Relaxed point defects in Bi3TaO7 (C2221)

Each is one defect in a periodic cell, named by the atoms that it adds and removes. Nearby atoms may have rearranged, and its site needn't be the most stable one. Unless it was free, the lattice is the bulk crystal's, which may come from another functional.

One O vacancy (Bi18O41Ta6, charge +2), loosely relaxed in r2SCAN:
65
Lattice="3.9372 -5.4656 -7.6083 3.9372 5.4656 -7.6083 7.8743 0 7.6083" pbc="T T T"
Bi 7.447 -0.051 -11.353
O 7.844 -1.415 -9.778
Bi 6.033 2.79 -9.555
Bi 5.782 -2.681 -9.47
O 11.81 -0.551 -9.514
O 7.872 1.454 -9.477
O 5.232 1.406 -7.981
O 6.304 -4.206 -7.927
O 10.175 1.269 -7.867
Ta 3.98 -0.001 -7.608
Ta 11.835 0.004 -7.6
Bi 8.245 0.062 -7.622
O 6.276 4.211 -7.354
O 10.204 -1.234 -7.312
O 5.156 -1.463 -7.201
Bi 9.773 -2.829 -5.778
O 7.886 1.39 -5.813
Bi 5.802 2.662 -5.776
O 7.765 -1.683 -5.672
O 3.935 0.605 -5.708
O 11.836 0.617 -5.701
O 3.933 3.955 -5.714
Bi 6.005 -2.795 -5.592
Bi 9.911 2.634 -5.644
O 2.718 -1.464 -4.216
O 10.51 -1.397 -4.203
O 6.632 4.031 -4.19
O 5.565 -1.253 -4.07
O 13.416 -1.252 -4.064
O 9.486 4.234 -4.108
Ta 7.853 -5.462 -3.82
Ta 3.893 0.001 -3.809
Bi 7.498 0.002 -3.784
Ta 11.748 0.022 -3.796
O 9.508 -4.195 -3.549
O 5.552 1.26 -3.526
O 13.377 1.265 -3.491
O 6.651 -3.985 -3.443
O 2.636 1.401 -3.433
O 10.525 1.449 -3.418
Bi 9.92 -2.637 -1.971
Bi 6.021 2.826 -1.991
O 11.818 -4.003 -1.944
O 7.873 -1.431 -1.921
O 3.96 -0.584 -1.91
O 11.789 -0.581 -1.898
O 7.881 1.534 -1.905
Bi 5.832 -2.639 -1.84
Bi 9.731 2.823 -1.821
O 11.854 4.058 -1.667
O 9.096 -3.982 -0.367
O 5.216 1.457 -0.391
O 10.19 1.264 -0.276
Bi 0.436 -0.055 -0.088
Ta 4.005 0.021 -0.016
Bi 8.252 0.01 -0.022
O 10.181 -1.249 0.264
O 5.25 -1.392 0.388
O 9.123 4.033 0.375
Bi 9.743 -2.793 1.787
O 7.982 -1.682 1.882
O 3.913 0.616 1.89
O 7.859 1.379 1.975
Bi 9.946 2.663 1.959
Bi 7.505 0.056 3.81

One O vacancy (Bi18O41Ta6, charge +1, atomic moments summing to 0.6 μB), loosely relaxed in r2SCAN:
65
Lattice="3.9372 -5.4656 -7.6083 3.9372 5.4656 -7.6083 7.8743 0 7.6083" pbc="T T T"
Bi 7.465 -0.037 -11.362
Ta 11.786 -0.001 -11.423
O 7.857 -1.438 -9.721
Bi 6.014 2.802 -9.559
Bi 5.802 -2.665 -9.471
O 11.807 -0.556 -9.513
O 7.87 1.466 -9.475
O 5.223 1.426 -7.981
O 6.293 -4.211 -7.921
O 10.182 1.263 -7.873
Ta 3.985 0.004 -7.609
Bi 8.237 0.049 -7.606
Ta 11.835 -0.004 -7.601
O 10.206 -1.243 -7.311
O 6.298 4.201 -7.345
O 5.213 -1.42 -7.225
Bi 9.746 -2.816 -5.77
O 7.88 1.416 -5.802
Bi 5.803 2.668 -5.773
O 7.796 -1.617 -5.666
O 3.939 0.593 -5.708
O 11.819 0.587 -5.701
Bi 9.941 2.651 -5.652
O 3.935 3.972 -5.709
Bi 5.98 -2.809 -5.628
O 2.675 -1.429 -4.197
O 10.495 -1.401 -4.184
O 6.624 4.03 -4.186
O 5.543 -1.265 -4.08
O 13.396 -1.261 -4.078
O 9.483 4.224 -4.107
Ta 3.891 0.004 -3.808
Bi 7.496 -0.02 -3.793
Ta 11.749 0.009 -3.798
O 9.497 -4.201 -3.539
O 6.633 -4.004 -3.451
O 5.544 1.258 -3.524
O 13.389 1.254 -3.495
O 2.647 1.418 -3.433
O 10.541 1.451 -3.422
Bi 9.927 -2.647 -1.958
Bi 6.015 2.818 -1.983
O 11.818 -3.994 -1.942
Bi 5.821 -2.65 -1.85
O 7.872 -1.452 -1.921
O 3.955 -0.584 -1.909
O 11.795 -0.583 -1.898
O 7.878 1.515 -1.908
Bi 9.737 2.813 -1.828
O 11.834 4.042 -1.732
O 9.104 -4 -0.361
O 5.208 1.454 -0.385
O 10.205 1.267 -0.274
Bi 0.413 -0.023 -0.073
Ta 4.002 0.008 -0.01
Bi 8.251 -0.015 -0.002
O 10.21 -1.261 0.275
O 5.257 -1.401 0.373
O 9.131 4.033 0.373
Bi 9.768 -2.813 1.818
O 7.947 -1.599 1.853
O 3.929 0.59 1.891
O 7.872 1.411 1.959
Bi 9.95 2.666 1.954
Bi 7.508 0.041 3.793

One Ta vacancy (Bi18O42Ta5, charge -5), loosely relaxed in r2SCAN:
65
Lattice="3.9372 -5.4656 -7.6083 3.9372 5.4656 -7.6083 7.8743 0 7.6083" pbc="T T T"
Bi 7.46 -0.021 -11.467
O 11.821 -0.577 -9.53
O 7.816 1.491 -9.475
Bi 6.043 2.883 -9.476
Bi 5.793 -2.666 -9.383
O 7.932 -1.716 -9.284
O 10.153 1.229 -7.903
O 5.389 1.328 -7.921
O 5.982 -4.067 -7.759
Ta 11.778 0.002 -7.666
Bi 8.158 0.006 -7.627
Ta 3.996 -0.008 -7.547
O 10.175 -1.242 -7.354
O 5.965 4.018 -7.447
O 5.361 -1.358 -7.251
O 13.002 -1.456 -7.214
O 7.848 1.668 -5.946
Bi 9.677 -2.897 -5.825
O 7.848 -1.521 -5.782
Bi 5.783 2.631 -5.818
Bi 6.071 -2.934 -5.726
O 3.929 0.554 -5.673
O 11.753 0.574 -5.727
Bi 10.002 2.693 -5.708
O 3.821 3.96 -5.662
O 7.911 -4.52 -5.599
O 3.951 -4.114 -5.513
O 2.658 -1.44 -4.266
O 6.634 4.099 -4.344
O 9.468 4.281 -4.18
O 10.452 -1.345 -4.106
O 13.324 -1.318 -4.134
O 5.561 -1.228 -4.107
Ta 7.81 -5.377 -3.916
Bi 7.457 -0.018 -3.825
Ta 11.786 -0.002 -3.816
Ta 3.902 -0.081 -3.671
O 13.467 1.197 -3.618
O 9.448 -4.174 -3.43
O 6.473 -4.129 -3.37
O 10.68 1.528 -3.405
O 5.498 1.201 -3.349
O 2.637 1.353 -3.343
O 7.763 -1.393 -2.126
O 7.996 1.444 -2.065
O 3.86 -0.932 -1.993
O 11.724 -3.866 -1.932
Bi 9.918 -2.555 -1.942
O 11.832 -0.52 -1.896
Bi 6.078 2.834 -1.906
O 11.775 4.102 -1.904
Bi 5.707 -2.568 -1.822
Bi 9.779 2.789 -1.838
O 9.023 -3.975 -0.404
O 10.441 1.441 -0.252
O 5.939 1.457 -0.24
Bi 0.364 -0.023 0.017
Bi 7.602 0.035 -0.019
O 5.968 -1.421 0.214
O 10.412 -1.377 0.258
Bi 9.758 -2.785 1.842
O 7.82 1.401 1.936
Bi 9.899 2.572 1.916
O 7.959 -1.538 2.098
Bi 7.469 0.032 3.862

One Ta vacancy (Bi18O42Ta5, charge -4, atomic moments summing to 0.9 μB), loosely relaxed in r2SCAN:
65
Lattice="3.9372 -5.4656 -7.6083 3.9372 5.4656 -7.6083 7.8743 0 7.6083" pbc="T T T"
Bi 7.453 -0.017 -11.479
O 11.812 -0.589 -9.528
O 7.815 1.501 -9.456
Bi 6.044 2.882 -9.474
Bi 5.807 -2.675 -9.378
O 7.945 -1.795 -9.282
O 10.155 1.214 -7.899
O 5.381 1.339 -7.923
O 5.974 -4.073 -7.752
Ta 11.79 0.001 -7.662
Bi 8.174 0.03 -7.614
Ta 4.005 -0.011 -7.545
O 5.957 4.02 -7.457
O 5.379 -1.362 -7.257
O 10.18 -1.262 -7.338
O 7.862 1.684 -6.005
Bi 9.67 -2.901 -5.817
O 7.873 -1.543 -5.761
Bi 5.783 2.62 -5.827
Bi 6.069 -2.937 -5.719
O 3.937 0.552 -5.674
O 11.753 0.561 -5.724
Bi 10.008 2.701 -5.7
O 3.811 3.953 -5.671
O 7.929 -4.522 -5.6
O 3.952 -4.135 -5.511
O 2.656 -1.443 -4.259
O 6.644 4.091 -4.335
O 9.483 4.294 -4.179
O 10.453 -1.37 -4.116
O 13.326 -1.337 -4.13
O 5.567 -1.22 -4.109
Ta 7.813 -5.371 -3.907
Bi 7.445 -0.013 -3.819
Ta 11.788 -0.015 -3.818
Ta 3.902 -0.083 -3.671
O 13.465 1.18 -3.617
O 9.453 -4.158 -3.435
O 6.473 -4.126 -3.386
O 10.669 1.504 -3.398
O 5.497 1.213 -3.341
O 2.621 1.336 -3.331
O 7.738 -1.338 -2.126
O 7.957 1.483 -2.066
O 3.879 -0.943 -1.997
O 11.74 -3.809 -1.937
Bi 9.918 -2.536 -1.943
O 11.833 -0.55 -1.899
Bi 6.076 2.836 -1.908
O 11.769 4.117 -1.925
Bi 5.701 -2.567 -1.818
Bi 9.796 2.783 -1.831
O 9.026 -3.98 -0.408
O 10.447 1.434 -0.254
O 5.916 1.475 -0.229
Bi 0.354 -0.03 0.018
Bi 7.582 0.037 -0.016
O 5.961 -1.418 0.213
O 10.433 -1.388 0.264
O 9.076 4.005 0.391
Bi 9.753 -2.772 1.842
O 7.761 1.444 1.918
Bi 9.902 2.578 1.907
O 7.96 -1.512 2.092
Bi 7.473 0.03 3.858

One Bi vacancy (Bi17O42Ta6, charge -3), loosely relaxed in r2SCAN:
65
Lattice="3.9372 -5.4656 -7.6083 3.9372 5.4656 -7.6083 7.8743 0 7.6083" pbc="T T T"
Bi 7.49 0.048 -11.43
Ta 11.772 -0.005 -11.404
O 11.79 -0.583 -9.502
O 7.835 1.49 -9.458
Bi 5.939 2.875 -9.516
Bi 5.807 -2.714 -9.429
O 7.933 -1.488 -9.409
O 5.127 1.459 -8
O 6.61 -4.069 -7.929
O 10.184 1.252 -7.913
Bi 8.231 -0.012 -7.647
Ta 11.843 0.011 -7.605
O 10.202 -1.262 -7.319
O 6.63 4.032 -7.316
O 5.148 -1.447 -7.231
O 13.051 -1.401 -7.197
Bi 9.738 -2.838 -5.782
Bi 5.796 2.726 -5.773
Bi 5.931 -2.888 -5.699
O 7.84 -1.518 -5.707
O 3.924 0.58 -5.716
O 11.756 0.603 -5.703
O 7.89 1.498 -5.669
Bi 9.929 2.696 -5.69
O 3.942 3.933 -5.487
O 3.906 -3.757 -5.284
O 10.505 -1.437 -4.174
O 2.557 -1.332 -4.169
O 6.608 4.033 -4.182
O 5.495 -1.277 -4.149
O 13.337 -1.239 -4.115
O 9.447 4.19 -4.073
Bi 7.512 -0.033 -3.862
Ta 3.907 0.003 -3.827
Ta 11.736 0.011 -3.805
O 9.43 -4.212 -3.486
O 6.561 -4.07 -3.461
O 5.534 1.25 -3.529
O 13.328 1.284 -3.486
O 10.426 1.375 -3.436
O 2.709 1.463 -3.433
O 11.779 3.789 -2.261
O 11.832 -3.901 -2.104
Bi 9.959 -2.661 -1.963
O 7.838 -1.534 -2.016
O 7.895 1.464 -1.951
Bi 5.791 -2.639 -1.87
O 3.993 -0.564 -1.927
O 11.77 -0.564 -1.903
Bi 6.017 2.763 -1.934
Bi 9.755 2.791 -1.864
O 9.072 -4.002 -0.387
O 5.478 1.329 -0.324
O 10.185 1.252 -0.283
Ta 3.992 -0.012 -0.011
Bi 8.098 0.021 0.03
Ta 11.789 -0.001 -0.007
O 5.499 -1.333 0.289
O 10.206 -1.26 0.306
O 7.846 1.493 1.756
Bi 9.759 -2.783 1.875
O 7.883 -1.483 1.907
O 3.991 0.532 1.901
Bi 9.972 2.716 1.964
Bi 7.547 -0.036 3.885

One interstitial O atom (Bi18O43Ta6, charge -2), loosely relaxed in r2SCAN:
67
Lattice="3.9372 -5.4656 -7.6083 3.9372 5.4656 -7.6083 7.8743 0 7.6083" pbc="T T T"
Bi 7.51 0.023 -11.394
Ta 11.777 -0.009 -11.38
O 7.91 -1.233 -9.604
O 11.856 -0.559 -9.495
O 7.926 1.517 -9.418
Bi 6.025 2.837 -9.45
Bi 6.057 -2.783 -9.285
O 10.225 1.224 -7.88
O 5.424 1.32 -7.935
Bi 8.232 -0.002 -7.708
Ta 4.061 -0.032 -7.614
Ta 11.855 -0.048 -7.587
O 5.463 -1.41 -7.268
O 10.223 -1.306 -7.334
O 6.335 4.077 -7.339
O 3.85 -3.83 -5.779
Bi 9.762 -2.793 -5.651
O 3.993 0.484 -5.7
O 11.82 0.509 -5.688
Bi 5.845 2.684 -5.724
Bi 9.929 2.703 -5.651
Bi 6.004 -2.838 -5.645
O 7.883 -1.541 -5.58
O 3.99 3.982 -5.602
O 7.871 1.413 -5.503
O 2.597 -1.416 -4.165
O 6.619 4.068 -4.19
O 10.499 -1.399 -4.127
O 5.491 -1.335 -4.088
O 13.46 -1.267 -4.092
O 9.472 4.208 -4.08
Bi 7.531 -0.006 -3.859
Ta 3.911 -0.067 -3.811
Ta 11.831 -0.014 -3.776
O 9.493 -4.185 -3.527
O 5.557 1.162 -3.467
O 13.423 1.226 -3.454
O 2.713 1.412 -3.462
O 6.638 -4.027 -3.408
O 10.633 1.436 -3.401
O 7.997 1.466 -1.964
O 11.786 -4.007 -1.857
O 3.91 -0.618 -1.894
O 11.855 -0.644 -1.892
Bi 5.812 -2.619 -1.753
Bi 10.007 -2.625 -1.839
Bi 9.82 2.768 -1.823
O 11.884 3.964 -1.8
Bi 5.938 2.529 -1.737
O 7.871 -1.525 -1.537
O 4.035 1.954 -0.738
O 9.202 -4.096 -0.318
O 10.497 1.317 -0.308
O 5.973 0.726 -0.228
O 2.043 0.981 -0.132
Bi 0.147 -0.019 0.017
Ta 3.952 0.045 -0.002
Bi 8.061 0.038 -0.026
O 10.466 -1.426 0.283
O 5.025 -1.632 0.372
O 9.128 3.972 0.404
Bi 9.747 -2.795 1.847
O 7.758 -1.381 1.76
O 3.972 0.577 1.882
Bi 9.973 2.608 2.022
O 7.911 1.64 2.241
Bi 7.509 0.082 3.844

One interstitial Ta atom (Bi18O42Ta7, charge +5), loosely relaxed in r2SCAN:
67
Lattice="3.9372 -5.4656 -7.6083 3.9372 5.4656 -7.6083 7.8743 0 7.6083" pbc="T T T"
Bi 7.56 -0.036 -11.427
Ta 11.58 -0.076 -11.33
O 8.035 1.484 -9.653
O 7.882 -1.391 -9.572
O 11.792 -0.672 -9.52
Bi 6.108 2.702 -9.534
Bi 5.841 -2.522 -9.339
O 10.235 1.247 -7.881
O 5.329 1.358 -7.909
O 6.187 -4.216 -7.792
Bi 8.169 0.084 -7.725
Ta 4.006 -0.026 -7.576
Ta 11.846 -0.027 -7.605
O 10.124 -1.226 -7.405
O 6.303 4.188 -7.3
O 5.296 -1.429 -7.216
O 3.803 3.762 -5.85
Bi 9.574 -2.553 -5.783
Bi 5.78 2.665 -5.778
O 3.829 -3.814 -5.708
O 7.743 -1.341 -5.68
O 11.807 0.443 -5.701
O 3.9 0.531 -5.677
O 7.89 1.457 -5.735
Bi 5.946 -2.803 -5.633
Bi 9.962 2.14 -5.51
O 9.039 3.867 -4.248
O 6.172 4.292 -4.164
O 10.624 -1.527 -4.15
O 2.485 -1.324 -4.122
O 13.46 -1.34 -4.068
O 5.467 -1.328 -4.023
Bi 7.438 0.013 -3.871
Ta 3.966 -0.01 -3.786
O 9.613 -4.619 -3.74
Ta 11.875 -0.098 -3.746
O 13.443 1.195 -3.511
O 5.453 1.273 -3.497
O 10.511 1.314 -3.47
O 6.794 -3.895 -3.357
O 2.598 1.294 -3.249
Bi 9.936 -2.878 -2.104
O 8.021 -1.408 -2.065
O 3.963 -0.693 -1.863
O 11.898 -0.652 -1.879
O 7.971 1.574 -1.867
Bi 9.759 2.85 -1.924
Bi 5.927 2.85 -1.921
O 12.081 4.186 -1.904
O 11.882 -3.945 -1.8
Bi 5.908 -2.613 -1.811
O 9.173 -4.118 -0.377
Bi 8.414 -0.007 -0.355
O 10.317 1.268 -0.369
O 4.905 1.617 -0.438
Ta 3.855 0.068 -0.09
Bi 0.324 0.015 0.029
O 10.316 -1.365 0.196
O 9.103 3.937 0.303
O 5.505 -1.035 0.464
O 7.285 1.147 1.587
Bi 9.787 -2.805 1.821
O 4.071 0.465 1.918
Bi 9.882 2.666 1.882
Ta 6.113 -0.232 2.148
O 7.546 -1.461 2.303
Bi 8.508 0.104 4.126

One interstitial Ta atom (Bi18O42Ta7, charge +4, atomic moments summing to 0.8 μB), loosely relaxed in r2SCAN:
67
Lattice="3.9372 -5.4656 -7.6083 3.9372 5.4656 -7.6083 7.8743 0 7.6083" pbc="T T T"
Bi 7.532 -0.054 -11.421
Ta 11.558 -0.032 -11.332
O 7.837 -1.432 -9.566
O 7.965 1.505 -9.616
O 11.762 -0.627 -9.523
Bi 6.076 2.699 -9.537
Bi 5.846 -2.582 -9.379
O 5.358 1.341 -7.947
O 10.204 1.283 -7.869
O 6.259 -4.203 -7.784
Bi 8.131 0.081 -7.721
Ta 4 -0.026 -7.601
Ta 11.825 -0.004 -7.611
O 10.117 -1.195 -7.428
O 6.36 4.184 -7.297
O 5.289 -1.432 -7.246
O 3.85 -3.937 -5.761
Bi 9.585 -2.531 -5.817
O 7.848 1.492 -5.774
Bi 5.79 2.621 -5.778
O 3.791 3.804 -5.814
O 7.743 -1.357 -5.731
O 11.79 0.508 -5.712
O 3.959 0.573 -5.71
Bi 5.951 -2.766 -5.642
Bi 9.962 2.2 -5.565
O 10.583 -1.462 -4.176
O 2.705 -1.419 -4.229
O 9.134 3.955 -4.189
O 6.229 4.253 -4.212
O 13.435 -1.309 -4.084
O 5.554 -1.278 -4.015
Ta 11.837 -0.056 -3.759
Ta 3.966 0.01 -3.817
Bi 7.489 0.012 -3.834
O 9.476 -4.439 -3.695
O 13.437 1.218 -3.524
O 5.534 1.276 -3.541
O 10.517 1.365 -3.458
O 6.626 -3.938 -3.376
O 2.654 1.355 -3.357
Bi 9.954 -2.862 -2.104
O 7.978 -1.484 -2.043
O 3.999 -0.628 -1.871
O 11.884 -0.626 -1.899
Bi 5.948 2.834 -1.936
Bi 9.731 2.844 -1.89
O 11.857 -4.048 -1.802
Bi 5.877 -2.59 -1.819
O 7.86 1.47 -1.833
O 11.797 3.919 -1.774
O 9.141 -4.091 -0.414
O 10.293 1.253 -0.353
O 4.983 1.605 -0.423
Bi 8.384 -0.061 -0.312
Ta 3.925 0.058 -0.066
Bi 0.37 -0.026 0.102
O 10.336 -1.356 0.226
O 9.064 3.965 0.341
O 5.548 -1.03 0.554
O 7.369 1.199 1.609
Bi 9.814 -2.829 1.804
O 4.138 0.506 1.939
Bi 9.871 2.669 1.914
O 7.609 -1.509 2.115
Ta 6.211 -0.149 2.278
Bi 8.415 -0.115 4.28

One interstitial Bi atom (Bi19O42Ta6, charge +5), loosely relaxed in r2SCAN:
67
Lattice="3.9372 -5.4656 -7.6083 3.9372 5.4656 -7.6083 7.8743 0 7.6083" pbc="T T T"
Bi 7.335 0.007 -11.076
O 7.775 -1.491 -9.476
O 11.827 -0.636 -9.536
O 7.754 1.541 -9.469
Bi 5.994 2.87 -9.489
Bi 5.817 -2.851 -9.358
Bi 15.103 0.073 -7.959
O 5.173 1.455 -7.951
O 10.302 1.285 -7.937
Bi 8.314 0.023 -7.553
Ta 11.792 0.007 -7.601
O 10.324 -1.302 -7.351
O 5.308 -1.333 -7.292
O 6.73 3.927 -7.204
O 4.139 3.956 -6.017
Bi 5.695 5.337 -5.959
Bi 5.838 2.208 -5.871
Bi 9.824 -2.808 -5.784
O 7.919 1.449 -5.838
Bi 6.172 -2.488 -5.66
O 8.03 -1.387 -5.713
O 3.963 0.524 -5.719
O 11.85 0.585 -5.733
Bi 10.003 2.682 -5.664
O 4.248 -4.137 -5.585
O 6.447 4.269 -4.269
O 10.515 -1.441 -4.187
O 2.758 -1.49 -4.128
O 9.472 4.218 -4.139
O 13.35 -1.3 -4.049
O 5.653 -1.165 -4.043
Ta 3.92 0.021 -3.826
Ta 11.76 -0.004 -3.835
Ta 7.975 -5.385 -3.698
Bi 7.607 0.068 -3.66
O 9.51 -4.163 -3.585
O 5.519 1.301 -3.526
O 10.409 1.36 -3.517
O 6.713 -3.968 -3.444
O 13.321 1.288 -3.423
O 2.617 1.359 -3.446
O 11.735 -3.958 -2.003
Bi 9.945 -2.503 -2.049
O 7.863 -1.443 -1.978
Bi 5.927 2.886 -2.025
O 11.572 4.146 -1.988
Bi 5.874 -2.635 -1.918
O 4.026 -0.624 -1.915
O 11.743 -0.592 -1.926
Bi 9.651 2.693 -1.903
O 7.756 1.443 -1.77
O 9.264 -4.148 -0.503
O 5.157 1.584 -0.418
O 10.183 1.231 -0.282
O 2.321 0.981 -0.204
Ta 4.237 -0.025 -0.117
Ta 11.795 -0.036 -0.061
Bi 8.225 0.017 0.034
O 10.255 -1.317 0.286
O 5.67 -1.184 0.316
O 9.324 4.149 0.301
O 8.012 1.619 1.773
Bi 9.838 -2.775 1.925
O 3.875 0.542 1.867
Bi 9.947 2.683 1.943
O 8.026 -1.659 2.07
Bi 7.549 -0.01 3.772

One interstitial Bi atom (Bi19O42Ta6, charge +3), loosely relaxed in r2SCAN:
67
Lattice="3.9372 -5.4656 -7.6083 3.9372 5.4656 -7.6083 7.8743 0 7.6083" pbc="T T T"
Bi 9.564 -0.085 -13.293
Bi 7.288 0.067 -11.053
O 7.738 -1.415 -9.571
O 11.893 -0.702 -9.48
Bi 5.94 2.965 -9.474
Bi 5.841 -2.798 -9.363
O 7.759 1.465 -9.388
O 5.016 1.573 -7.976
O 10.345 1.264 -7.948
Ta 11.805 -0.06 -7.565
Bi 8.335 0.011 -7.575
O 10.326 -1.331 -7.302
O 5.354 -1.201 -7.315
O 13.258 -1.317 -7.185
O 6.54 4.081 -7.202
O 3.804 -3.865 -6.262
O 8.006 1.465 -5.882
Bi 5.851 2.267 -5.87
Bi 9.777 -2.879 -5.767
Bi 6.025 -2.49 -5.758
O 7.897 -1.472 -5.773
O 3.935 0.55 -5.704
O 11.798 0.557 -5.697
Bi 10.001 2.691 -5.713
O 4.118 3.815 -5.68
O 2.774 -1.504 -4.16
O 6.703 4.009 -4.236
O 10.496 -1.472 -4.15
O 5.61 -1.177 -4.073
O 13.364 -1.263 -4.018
O 9.595 4.156 -4.042
Ta 3.92 0.005 -3.803
Ta 11.729 -0.013 -3.808
Bi 7.604 0.014 -3.726
O 5.544 1.288 -3.555
O 9.525 -4.2 -3.497
O 10.413 1.346 -3.47
O 6.666 -4.161 -3.45
O 2.613 1.356 -3.42
O 13.283 1.277 -3.342
O 11.812 4.024 -2.174
O 7.818 -1.493 -2.054
Bi 6.043 2.847 -2.067
Bi 9.936 -2.5 -2.01
O 7.854 1.584 -2.02
O 11.743 -3.945 -1.875
Bi 5.846 -2.685 -1.923
O 4.009 -0.592 -1.91
O 11.688 -0.6 -1.891
Bi 9.769 2.749 -1.91
O 9.29 -4.175 -0.422
O 5.478 1.385 -0.381
Bi 11.207 -5.299 -0.263
O 2.628 1.281 -0.197
O 10.127 1.251 -0.225
Ta 4.208 0.007 -0.07
Ta 11.742 0.03 -0.043
Bi 8.148 0.071 0.074
O 5.507 -1.415 0.226
O 10.217 -1.289 0.292
O 7.914 1.601 1.717
Bi 9.775 -2.773 1.874
O 7.917 -1.355 1.886
O 4.125 0.423 1.911
Bi 9.974 2.684 1.997
Bi 7.607 -0.027 3.753
Ta 4.104 -0.008 3.911

One interstitial Bi atom (Bi19O42Ta6, charge +2, atomic moments summing to 0.8 μB), loosely relaxed in r2SCAN:
67
Lattice="3.9372 -5.4656 -7.6083 3.9372 5.4656 -7.6083 7.8743 0 7.6083" pbc="T T T"
Bi 9.422 -0.033 -13.581
Bi 7.332 0.045 -11.106
O 7.78 -1.409 -9.594
O 11.843 -0.679 -9.485
Bi 5.988 2.935 -9.472
Bi 5.864 -2.778 -9.355
O 7.806 1.465 -9.45
Bi 15.158 0.06 -8.034
O 5.05 1.56 -7.975
O 10.22 1.24 -7.912
Bi 8.279 0.017 -7.566
Ta 11.783 -0.027 -7.574
O 10.223 -1.29 -7.315
O 5.353 -1.212 -7.296
O 6.675 4.005 -7.235
O 13.125 -1.359 -7.146
O 3.751 -3.86 -6.288
Bi 9.763 -2.852 -5.761
O 8.045 1.46 -5.797
Bi 5.9 2.312 -5.791
Bi 6.011 -2.494 -5.716
O 7.877 -1.478 -5.727
O 3.947 0.554 -5.694
O 11.755 0.554 -5.682
Bi 10.024 2.666 -5.687
O 4.092 3.774 -5.609
O 2.799 -1.507 -4.173
O 6.702 3.977 -4.24
O 10.49 -1.465 -4.139
O 5.619 -1.178 -4.054
O 13.364 -1.273 -4.015
O 9.577 4.152 -4.033
Ta 3.921 0.001 -3.8
Ta 11.744 -0.017 -3.792
Ta 7.959 5.437 -3.751
Bi 7.623 0.018 -3.714
O 9.498 -4.219 -3.489
O 5.566 1.287 -3.548
O 6.673 -4.118 -3.447
O 13.311 1.251 -3.357
O 2.632 1.361 -3.401
O 10.441 1.366 -3.446
O 11.867 4.017 -2.178
Bi 6.06 2.865 -2.054
Bi 9.903 -2.531 -1.99
O 7.838 -1.47 -2.018
O 7.885 1.603 -2.03
O 11.783 -3.926 -1.872
Bi 5.852 -2.693 -1.907
O 4.046 -0.594 -1.907
O 11.696 -0.594 -1.88
Bi 9.764 2.761 -1.902
O 9.099 -4.052 -0.387
O 5.574 1.345 -0.377
O 2.727 1.317 -0.22
O 10.143 1.269 -0.218
Ta 4.271 -0.014 -0.056
Ta 11.753 0.043 -0.032
Bi 8.123 0.06 0.079
O 5.602 -1.399 0.239
O 10.221 -1.281 0.296
Bi 9.774 -2.797 1.843
O 7.881 1.581 1.756
O 7.911 -1.323 1.895
O 4.142 0.431 1.895
Bi 9.953 2.67 2
Bi 7.562 -0.008 3.713

O in place of one Ta atom (Bi18O43Ta5, charge +1), loosely relaxed in r2SCAN:
66
Lattice="3.9372 -5.4656 -7.6083 3.9372 5.4656 -7.6083 7.8743 0 7.6083" pbc="T T T"
Bi 7.527 -0.059 -11.511
O 7.905 -1.633 -9.539
O 11.797 -0.609 -9.496
Bi 5.837 -2.724 -9.439
O 7.76 1.581 -9.351
Bi 6.04 2.79 -9.398
O 5.314 1.358 -7.96
O 10.117 1.173 -7.858
O 6.045 -4.073 -7.786
Ta 3.971 -0.021 -7.555
Ta 11.79 0.007 -7.633
Bi 8.22 -0.057 -7.504
O 6.036 3.901 -7.495
O 5.197 -1.42 -7.26
O 10.198 -1.346 -7.272
O 13.039 -1.423 -7.198
Bi 5.75 2.552 -5.799
O 3.951 -4.22 -5.712
Bi 6.021 -2.997 -5.726
Bi 9.724 -2.838 -5.668
O 7.91 -1.623 -5.691
O 4.021 0.627 -5.691
O 11.753 0.696 -5.718
O 7.921 1.379 -5.727
O 3.911 3.849 -5.567
O 7.768 -4.598 -5.548
Bi 9.95 2.557 -5.542
O 2.583 -1.297 -4.49
O 10.524 -1.376 -4.185
O 13.383 -1.098 -4.184
O 6.48 4.037 -4.118
O 9.379 4.252 -4.137
O 5.557 -1.3 -3.962
Ta 7.769 -5.417 -3.869
Ta 3.866 -0.12 -3.762
Ta 11.785 0.043 -3.813
Bi 7.456 -0.003 -3.712
O 9.411 -4.119 -3.554
O 10.487 1.557 -3.576
O 13.414 1.444 -3.506
O 6.412 -4.123 -3.312
O 5.512 1.174 -3.343
O 2.683 1.336 -3.334
O 3.644 -1.171 -2.117
Bi 6.029 2.959 -2.096
O 12.14 3.842 -2.08
O 11.761 -4.054 -2
O 7.987 1.569 -2.003
Bi 9.966 -2.671 -1.938
Bi 5.701 -2.625 -1.886
O 11.741 -0.372 -1.931
O 7.882 -1.373 -1.823
Bi 9.747 2.816 -1.81
O 9.064 -4.022 -0.427
O 10.272 1.398 -0.199
Bi 0.449 -0.024 -0.055
O 4.869 0.241 -0.097
O 5.541 1.424 -0.117
Bi 8.209 -0.083 -0.036
O 10.222 -1.251 0.198
O 5.711 -0.778 0.229
Bi 9.72 -2.84 1.825
O 7.875 -1.559 1.806
Bi 9.895 2.644 1.936
O 7.731 1.579 2.115
Bi 7.468 0.017 3.759
